Relaxed structures: Fm-3m Au(111) on F-43m SiC(110)

13 cells of Au(111) on 7 of SiC(110), with [2-31] along [1-11]; the film is strained by +0.7% and −2.2% in the plane and +1.1% along its normal. The learned potential PET-MAD placed the film on the substrate, for up to three pairs of terminations. DFT then relaxed up to 6 Å on each side of the interface, with the rest of the substrate held and the rest of the film rigid, and the same atoms of each slab alone.

The strained slab of Fm-3m Au(111) alone (Au65), relaxed in r2SCAN+rVV10:
65
Lattice="-6.1523 4.3503 0 -9.2285 -8.7007 0 0 0 23.04" pbc="T T F"
Au -9.476 -7.64 6.727
Au -11.133 -5.297 6.727
Au -8.293 -4.962 6.727
Au -5.454 -4.628 6.727
Au -12.789 -2.955 6.727
Au -9.95 -2.62 6.727
Au -7.11 -2.286 6.726
Au -4.271 -1.951 6.727
Au -8.767 0.057 6.727
Au -5.927 0.391 6.727
Au -3.087 0.726 6.727
Au -7.583 2.734 6.727
Au -4.744 3.068 6.727
Au -12.442 -6.315 9.148
Au -9.602 -5.981 9.148
Au -6.763 -5.646 9.148
Au -14.098 -3.973 9.148
Au -11.259 -3.638 9.148
Au -8.42 -3.303 9.148
Au -5.58 -2.969 9.148
Au -10.076 -0.961 9.148
Au -7.236 -0.626 9.148
Au -4.397 -0.291 9.148
Au -1.557 0.043 9.148
Au -8.893 1.716 9.148
Au -6.053 2.051 9.148
Au -10.904 -6.976 11.524
Au -8.065 -6.641 11.524
Au -12.56 -4.633 11.524
Au -9.721 -4.299 11.524
Au -6.881 -3.964 11.524
Au -4.042 -3.629 11.524
Au -11.377 -1.956 11.524
Au -8.538 -1.622 11.524
Au -5.698 -1.287 11.524
Au -2.859 -0.952 11.524
Au -7.355 1.056 11.524
Au -4.515 1.39 11.524
Au -6.171 3.733 11.524
Au -9.402 -7.646 13.924
Au -11.059 -5.303 13.924
Au -8.219 -4.969 13.924
Au -5.38 -4.634 13.924
Au -12.715 -2.961 13.924
Au -9.875 -2.626 13.924
Au -7.036 -2.292 13.924
Au -4.196 -1.957 13.924
Au -8.692 0.051 13.924
Au -5.853 0.385 13.924
Au -3.013 0.72 13.924
Au -7.509 2.728 13.924
Au -4.67 3.063 13.924
Au -12.397 -6.314 16.386
Au -9.558 -5.979 16.386
Au -6.718 -5.645 16.386
Au -14.054 -3.971 16.386
Au -11.214 -3.637 16.386
Au -8.375 -3.302 16.386
Au -5.535 -2.968 16.386
Au -10.031 -0.96 16.386
Au -7.192 -0.625 16.386
Au -4.352 -0.291 16.386
Au -1.512 0.044 16.386
Au -8.848 1.717 16.386
Au -6.009 2.052 16.386
